Relaxed structures from a DFT study of acetic acid adsorbed on Si(100)-(2×1), with one Cl on each dimer atom

They can include metastable forms and reference structures, such as a clean host or a free molecule. Learned potentials proposed many of the starting structures, and made any amorphous part.

A slab (C2Cl8H20O2Si56), relaxed in r2SCAN+rVV10 with the first 32 atoms held:
88
Lattice="10.8715 0 0 0 10.8715 0 0 0 32" pbc="T T F"
H 0.805 0.805 5.004
H 6.24 0.804 5
H 1.913 1.913 5.004
H 7.35 1.914 5
H 3.523 3.523 5.004
H 8.958 3.522 5
H 4.63 4.63 5.004
H 10.068 4.632 5
H 0.804 6.24 5
H 6.241 6.241 5.004
H 7.348 7.348 5.004
H 1.914 7.35 5
H 3.522 8.958 5
H 8.959 8.959 5.004
H 4.632 10.068 5
H 10.066 10.066 5.004
Si 0 0 5.927
Si 5.436 0 5.927
Si 2.718 2.718 5.927
Si 8.154 2.718 5.927
Si 0 5.436 5.927
Si 5.436 5.436 5.927
Si 2.718 8.154 5.927
Si 8.154 8.154 5.927
Si 4.077 1.359 7.286
Si 9.513 1.359 7.286
Si 1.359 4.077 7.286
Si 6.795 4.077 7.286
Si 4.077 6.795 7.286
Si 9.513 6.795 7.286
Si 1.359 9.513 7.286
Si 6.795 9.513 7.286
Si 8.126 0.024 8.641
Si 5.453 2.697 8.644
Si 10.854 2.739 8.645
Si 8.183 5.412 8.64
Si 2.697 5.454 8.644
Si 0.024 8.126 8.641
Si 5.412 8.183 8.64
Si 2.739 10.854 8.645
Si 1.362 1.363 9.932
Si 4.071 4.071 9.931
Si 6.801 6.801 9.903
Si 9.508 9.508 9.908
Si 6.788 1.361 10.08
Si 9.521 4.076 10.081
Si 1.361 6.788 10.08
Si 4.076 9.521 10.081
Si 5.445 5.445 11.216
Si 8.153 8.153 11.235
Si 10.863 10.863 11.227
Si 2.716 2.716 11.277
Si 5.423 0.016 11.489
Si 8.153 2.72 11.468
Si 0.015 5.423 11.49
Si 2.72 8.153 11.468
Si 9.58 1.288 12.706
Si 6.721 4.152 12.698
Si 4.152 6.721 12.698
Si 9.45 6.857 12.712
Si 6.857 9.451 12.712
Si 1.288 9.58 12.706
Si 4.006 1.438 12.777
Si 1.438 4.006 12.777
Si 7.648 5.943 13.915
Si 5.943 7.649 13.915
Si 10.361 8.658 13.919
Si 8.657 10.362 13.918
Si 2.2 0.479 13.961
Si 0.479 2.2 13.96
Si 4.967 3.237 13.974
Si 3.236 4.968 13.974
Cl 5.861 2.616 15.732
Cl 2.616 5.865 15.731
Cl 10.548 2.704 15.804
Cl 2.704 10.552 15.806
Cl 8.13 5.494 15.87
Cl 5.494 8.131 15.87
Cl 10.778 8.189 15.883
Cl 8.187 10.779 15.882
O 2.791 2.796 16.05
C 2.803 2.803 17.267
H 1.47 1.492 17.372
H 4.288 4.31 17.535
O 2.005 2.013 17.992
C 3.671 3.652 18.135
H 4.3 3.005 18.748
H 3.044 4.232 18.813

A slab (C2Cl8H20O2Si56), relaxed in r2SCAN+rVV10 with the first 32 atoms held:
88
Lattice="10.8715 0 0 0 10.8715 0 0 0 32" pbc="T T F"
H 0.805 0.805 5.004
H 6.24 0.804 5
H 1.913 1.913 5.004
H 7.35 1.914 5
H 3.523 3.523 5.004
H 8.958 3.522 5
H 4.63 4.63 5.004
H 10.068 4.632 5
H 0.804 6.24 5
H 6.241 6.241 5.004
H 7.348 7.348 5.004
H 1.914 7.35 5
H 3.522 8.958 5
H 8.959 8.959 5.004
H 4.632 10.068 5
H 10.066 10.066 5.004
Si 0 0 5.927
Si 5.436 0 5.927
Si 2.718 2.718 5.927
Si 8.154 2.718 5.927
Si 0 5.436 5.927
Si 5.436 5.436 5.927
Si 2.718 8.154 5.927
Si 8.154 8.154 5.927
Si 4.077 1.359 7.286
Si 9.513 1.359 7.286
Si 1.359 4.077 7.286
Si 6.795 4.077 7.286
Si 4.077 6.795 7.286
Si 9.513 6.795 7.286
Si 1.359 9.513 7.286
Si 6.795 9.513 7.286
Si 8.134 0.016 8.646
Si 5.46 2.689 8.64
Si 10.847 2.748 8.64
Si 8.175 5.42 8.645
Si 2.688 5.461 8.64
Si 0.017 8.133 8.646
Si 5.421 8.174 8.646
Si 2.747 10.848 8.64
Si 1.363 1.365 9.901
Si 4.071 4.073 9.901
Si 6.803 6.801 9.937
Si 9.507 9.505 9.937
Si 6.797 1.351 10.079
Si 9.511 4.086 10.081
Si 1.351 6.797 10.081
Si 4.085 9.511 10.079
Si 0.01 0.012 11.219
Si 2.718 2.719 11.227
Si 5.424 5.426 11.219
Si 8.159 8.149 11.293
Si 8.153 2.719 11.467
Si 10.857 5.451 11.492
Si 2.718 8.155 11.467
Si 5.45 10.857 11.488
Si 9.587 1.291 12.7
Si 4.013 1.423 12.703
Si 1.423 4.014 12.705
Si 6.718 4.147 12.698
Si 4.145 6.721 12.701
Si 1.29 9.59 12.698
Si 9.445 6.863 12.8
Si 6.867 9.441 12.785
Si 2.217 0.512 13.914
Si 0.511 2.217 13.915
Si 4.925 3.22 13.914
Si 3.22 4.926 13.915
Si 7.63 5.901 13.974
Si 5.91 7.63 13.965
Si 10.407 8.678 13.975
Si 8.678 10.398 13.965
Cl 8.159 0.377 15.783
Cl 8.107 5.031 15.786
Cl 5.063 8.149 15.785
Cl 0.403 8.203 15.788
Cl 2.717 0.087 15.869
Cl 0.075 2.709 15.869
Cl 5.349 2.72 15.869
Cl 2.727 5.363 15.869
O 8.188 8.12 16.022
C 8.158 8.149 17.239
H 6.85 9.482 17.251
H 9.649 6.672 17.597
O 7.348 8.972 17.91
C 8.978 7.308 18.16
H 8.312 6.701 18.776
H 9.539 7.958 18.833

A slab (C2Cl8H20O2Si56), relaxed in r2SCAN+rVV10 with the first 32 atoms held:
88
Lattice="10.8715 0 0 0 10.8715 0 0 0 32" pbc="T T F"
H 0.805 0.805 5.004
H 6.24 0.804 5
H 1.913 1.913 5.004
H 7.35 1.914 5
H 3.523 3.523 5.004
H 8.958 3.522 5
H 4.63 4.63 5.004
H 10.068 4.632 5
H 0.804 6.24 5
H 6.241 6.241 5.004
H 7.348 7.348 5.004
H 1.914 7.35 5
H 3.522 8.958 5
H 8.959 8.959 5.004
H 4.632 10.068 5
H 10.066 10.066 5.004
Si 0 0 5.927
Si 5.436 0 5.927
Si 2.718 2.718 5.927
Si 8.154 2.718 5.927
Si 0 5.436 5.927
Si 5.436 5.436 5.927
Si 2.718 8.154 5.927
Si 8.154 8.154 5.927
Si 4.077 1.359 7.286
Si 9.513 1.359 7.286
Si 1.359 4.077 7.286
Si 6.795 4.077 7.286
Si 4.077 6.795 7.286
Si 9.513 6.795 7.286
Si 1.359 9.513 7.286
Si 6.795 9.513 7.286
Si 8.132 0.022 8.643
Si 5.458 2.696 8.643
Si 10.85 2.74 8.643
Si 8.175 5.415 8.643
Si 2.696 5.458 8.643
Si 0.022 8.132 8.643
Si 5.415 8.176 8.643
Si 2.74 10.85 8.642
Si 1.36 1.359 9.92
Si 4.077 4.077 9.922
Si 6.795 6.794 9.924
Si 9.512 9.51 9.922
Si 6.794 1.359 10.077
Si 9.512 4.078 10.077
Si 1.36 6.795 10.078
Si 4.077 9.513 10.077
Si 0 0 11.24
Si 2.719 2.717 11.243
Si 5.435 5.436 11.246
Si 8.154 8.152 11.247
Si 5.436 0 11.475
Si 8.152 2.719 11.473
Si 0.001 5.436 11.474
Si 2.72 8.154 11.475
Si 9.579 1.294 12.718
Si 4.012 1.426 12.726
Si 1.426 4.011 12.722
Si 6.729 4.143 12.726
Si 4.144 6.729 12.728
Si 9.449 6.859 12.729
Si 6.86 9.447 12.727
Si 1.295 9.582 12.721
Si 2.213 0.507 13.937
Si 0.501 2.215 13.932
Si 4.932 3.223 13.942
Si 3.219 4.933 13.938
Si 7.653 5.938 13.942
Si 5.941 7.649 13.942
Si 10.367 8.665 13.93
Si 8.655 10.373 13.937
Cl 2.706 0.016 15.875
Cl 5.425 2.73 15.878
Cl 10.84 2.702 15.858
Cl 2.695 5.43 15.866
Cl 8.143 5.404 15.874
Cl 5.443 8.142 15.878
Cl 0.014 8.188 15.87
Cl 8.163 10.869 15.872
H 10.201 6.093 17.621
O 0.137 5.774 18.053
H 1.757 3.678 18.419
O 9.611 4.087 18.538
C 10.715 4.568 18.591
C 1.051 3.94 19.21
H 0.762 3.045 19.752
H 1.553 4.647 19.87

A slab (C2Cl8H20O2Si56), relaxed in r2SCAN+rVV10 with the first 32 atoms held:
88
Lattice="10.8715 0 0 0 10.8715 0 0 0 32" pbc="T T F"
H 0.805 0.805 5.004
H 6.24 0.804 5
H 1.913 1.913 5.004
H 7.35 1.914 5
H 3.523 3.523 5.004
H 8.958 3.522 5
H 4.63 4.63 5.004
H 10.068 4.632 5
H 0.804 6.24 5
H 6.241 6.241 5.004
H 7.348 7.348 5.004
H 1.914 7.35 5
H 3.522 8.958 5
H 8.959 8.959 5.004
H 4.632 10.068 5
H 10.066 10.066 5.004
Si 0 0 5.927
Si 5.436 0 5.927
Si 2.718 2.718 5.927
Si 8.154 2.718 5.927
Si 0 5.436 5.927
Si 5.436 5.436 5.927
Si 2.718 8.154 5.927
Si 8.154 8.154 5.927
Si 4.077 1.359 7.286
Si 9.513 1.359 7.286
Si 1.359 4.077 7.286
Si 6.795 4.077 7.286
Si 4.077 6.795 7.286
Si 9.513 6.795 7.286
Si 1.359 9.513 7.286
Si 6.795 9.513 7.286
Si 8.132 0.022 8.642
Si 5.458 2.696 8.643
Si 10.85 2.74 8.643
Si 8.176 5.414 8.643
Si 2.696 5.458 8.642
Si 0.022 8.132 8.643
Si 5.415 8.175 8.643
Si 2.74 10.85 8.643
Si 1.359 1.36 9.922
Si 4.077 4.078 9.922
Si 6.796 6.795 9.922
Si 9.512 9.513 9.922
Si 6.796 1.359 10.077
Si 9.513 4.077 10.078
Si 1.359 6.794 10.077
Si 4.077 9.513 10.076
Si 10.87 0.001 11.243
Si 2.717 2.72 11.243
Si 5.437 5.436 11.244
Si 8.154 8.154 11.246
Si 5.437 0 11.473
Si 8.155 2.718 11.475
Si 0 5.436 11.476
Si 2.718 8.154 11.472
Si 9.579 1.293 12.726
Si 4.012 1.425 12.72
Si 1.423 4.01 12.727
Si 6.731 4.144 12.725
Si 4.145 6.732 12.723
Si 9.448 6.861 12.727
Si 6.861 9.448 12.726
Si 1.292 9.577 12.721
Si 2.217 0.5 13.931
Si 0.506 2.211 13.942
Si 4.932 3.223 13.933
Si 3.224 4.934 13.931
Si 7.651 5.94 13.94
Si 5.94 7.652 13.942
Si 10.368 8.66 13.939
Si 8.656 10.37 13.941
Cl 0.019 2.701 15.879
Cl 5.415 2.713 15.873
Cl 2.732 5.438 15.87
Cl 8.146 5.437 15.873
Cl 5.446 8.149 15.875
Cl 10.868 8.167 15.875
Cl 2.738 10.859 15.856
Cl 8.156 10.869 15.873
H 3.528 3.293 17.71
O 2.723 2.937 18.118
H 1.115 0.906 18.497
O 4.182 1.32 18.665
C 3.056 1.751 18.675
C 1.861 1.079 19.274
H 2.157 0.138 19.726
H 1.404 1.73 20.02

A slab (C2Cl8H20O2Si56), relaxed in r2SCAN+rVV10 with the first 32 atoms held:
88
Lattice="10.8715 0 0 0 10.8715 0 0 0 32" pbc="T T F"
H 0.805 0.805 5.004
H 6.24 0.804 5
H 1.913 1.913 5.004
H 7.35 1.914 5
H 3.523 3.523 5.004
H 8.958 3.522 5
H 4.63 4.63 5.004
H 10.068 4.632 5
H 0.804 6.24 5
H 6.241 6.241 5.004
H 7.348 7.348 5.004
H 1.914 7.35 5
H 3.522 8.958 5
H 8.959 8.959 5.004
H 4.632 10.068 5
H 10.066 10.066 5.004
Si 0 0 5.927
Si 5.436 0 5.927
Si 2.718 2.718 5.927
Si 8.154 2.718 5.927
Si 0 5.436 5.927
Si 5.436 5.436 5.927
Si 2.718 8.154 5.927
Si 8.154 8.154 5.927
Si 4.077 1.359 7.286
Si 9.513 1.359 7.286
Si 1.359 4.077 7.286
Si 6.795 4.077 7.286
Si 4.077 6.795 7.286
Si 9.513 6.795 7.286
Si 1.359 9.513 7.286
Si 6.795 9.513 7.286
Si 8.134 0.023 8.642
Si 5.451 2.699 8.642
Si 10.867 2.712 8.648
Si 8.174 5.432 8.627
Si 2.695 5.457 8.644
Si 0.027 8.13 8.645
Si 5.414 8.174 8.638
Si 2.73 10.857 8.656
Si 4.064 4.07 9.929
Si 6.789 6.797 9.924
Si 9.519 9.516 9.922
Si 1.341 1.326 9.991
Si 9.536 4.1 10.015
Si 6.792 1.362 10.066
Si 1.365 6.796 10.083
Si 4.082 9.514 10.065
Si 5.428 5.435 11.242
Si 8.153 8.17 11.231
Si 2.716 2.719 11.28
Si 10.832 10.824 11.338
Si 8.152 2.791 11.382
Si 0.013 5.406 11.459
Si 2.73 8.164 11.47
Si 5.447 10.856 11.468
Si 4.013 1.389 12.73
Si 9.555 1.441 12.663
Si 6.724 4.128 12.703
Si 4.163 6.749 12.723
Si 9.395 6.8 12.651
Si 6.895 9.457 12.728
Si 1.459 4.042 12.787
Si 1.293 9.499 12.806
Si 2.204 0.488 13.946
Si 0.508 2.229 13.942
Si 4.946 3.189 13.922
Si 7.63 5.905 13.934
Si 5.963 7.658 13.936
Si 3.318 4.935 13.956
Si 8.347 10.836 13.982
Si 10.76 8.04 14.059
O 9.713 10.287 14.717
Cl 0.741 6.527 15.15
C 9.796 9.018 15.382
Cl 7.163 0.616 15.519
O 8.512 8.45 15.49
Cl 8.126 5.275 15.834
Cl 2.774 0.069 15.893
Cl 0.002 2.665 15.896
Cl 5.253 2.89 15.936
Cl 5.405 8.177 15.863
Cl 3.286 5.313 15.993
H 8.079 8.743 16.305
H 0.553 9.646 16.645
C 10.431 9.21 16.733
H 10.506 8.255 17.252
H 9.811 9.9 17.315

A slab (Cl8H16Si56), relaxed in r2SCAN+rVV10 with the first 32 atoms held:
80
Lattice="10.8715 0 0 0 10.8715 0 0 0 28" pbc="T T F"
H 0.805 0.805 5.004
H 6.24 0.804 5
H 1.913 1.913 5.004
H 7.35 1.914 5
H 3.523 3.523 5.004
H 8.958 3.522 5
H 4.63 4.63 5.004
H 10.068 4.632 5
H 0.804 6.24 5
H 6.241 6.241 5.004
H 7.348 7.348 5.004
H 1.914 7.35 5
H 3.522 8.958 5
H 8.959 8.959 5.004
H 4.632 10.068 5
H 10.066 10.066 5.004
Si 0 0 5.927
Si 5.436 0 5.927
Si 2.718 2.718 5.927
Si 8.154 2.718 5.927
Si 0 5.436 5.927
Si 5.436 5.436 5.927
Si 2.718 8.154 5.927
Si 8.154 8.154 5.927
Si 4.077 1.359 7.286
Si 9.513 1.359 7.286
Si 1.359 4.077 7.286
Si 6.795 4.077 7.286
Si 4.077 6.795 7.286
Si 9.513 6.795 7.286
Si 1.359 9.513 7.286
Si 6.795 9.513 7.286
Si 8.132 0.022 8.642
Si 5.458 2.696 8.641
Si 10.85 2.74 8.642
Si 8.176 5.414 8.641
Si 2.696 5.458 8.641
Si 0.022 8.132 8.642
Si 5.414 8.176 8.642
Si 2.74 10.85 8.641
Si 1.359 1.359 9.92
Si 4.076 4.076 9.918
Si 6.795 6.795 9.919
Si 9.512 9.512 9.921
Si 6.795 1.359 10.075
Si 9.512 4.076 10.076
Si 1.359 6.795 10.075
Si 4.076 9.512 10.076
Si 0 0 11.241
Si 2.718 2.718 11.24
Si 5.436 5.436 11.238
Si 8.153 8.153 11.243
Si 5.436 0 11.47
Si 8.153 2.717 11.472
Si 0 5.436 11.47
Si 2.718 8.153 11.472
Si 9.578 1.294 12.721
Si 4.011 1.424 12.72
Si 1.424 4.011 12.72
Si 6.728 4.143 12.719
Si 4.143 6.728 12.719
Si 9.447 6.859 12.721
Si 6.859 9.447 12.721
Si 1.294 9.577 12.721
Si 2.214 0.504 13.932
Si 0.504 2.214 13.933
Si 4.93 3.221 13.933
Si 3.221 4.931 13.932
Si 7.649 5.939 13.93
Si 5.939 7.649 13.931
Si 10.367 8.657 13.931
Si 8.657 10.367 13.931
Cl 2.708 0.015 15.87
Cl 0.016 2.708 15.87
Cl 5.426 2.727 15.869
Cl 2.727 5.426 15.869
Cl 8.145 5.438 15.864
Cl 5.439 8.144 15.864
Cl 10.865 8.162 15.865
Cl 8.162 10.866 15.865
